Crystal record: CsCuZrN2 (P-4m2)

CsCuZrN2 was built from RbCuTiN2 (P-4m2; itself a randomly generated crystal) by replacing Rb by Cs, then replacing Ti by Zr.

Method
We optimised the atoms and lattice with plane-wave PBEsol in VASP, keeping the symmetry. For comparison we relaxed it with the machine-learned potential PET-MAD-S 1.6.

Computing times, on virtual CPUs of a shared server
Method | k-points | One run
PBEsol (VASP) | 11×11×6 | 2.2 min on 1 CPU
PET-MAD-S 1.6 | n/a | under 1 s on 1 CPU
One run is the wall time to compute the 5-atom cell from scratch, at fixed geometry with those k-points, plus any analysis of its bands, orbitals and charges, which differs between methods.

Properties
Property | PBEsol | PET-MAD-S 1.6
Band gap (eV) | 0.48 | n/a
Formation energy (eV/atom) | −0.645 | −0.705
Volume per atom (Å³) | 19.37 | 19.90
Bulk modulus (GPa) | n/a | 75
Harmonic-mean electron mass (m_e) | 0.313 | n/a
Harmonic-mean hole mass (m_e) | 1.41 | n/a

In PBEsol the gap is indirect; the valence edge is mainly N p and Cu d; the conduction edge is mainly N s and Cu s.

Stability
At 0 K, PET-MAD-S 1.6 finds no imaginary vibration in a supercell of 40 atoms.

Structure
The crystal is tetragonal (P-4m2). Its primitive cell in JSON:
{"lattice_angstrom": [[0.0, 3.78, 0.0], [0.0, 0.0, 3.78], [6.7774, 0.0, 0.0]], "species": ["N", "N", "Zr", "Cu", "Cs"], "fractional": [[0.5, 0.0, 0.3576], [0.0, 0.5, 0.6424], [0.5, 0.5, 0.5], [0.0, 0.0, 0.5], [0.0, 0.0, 0.0]]}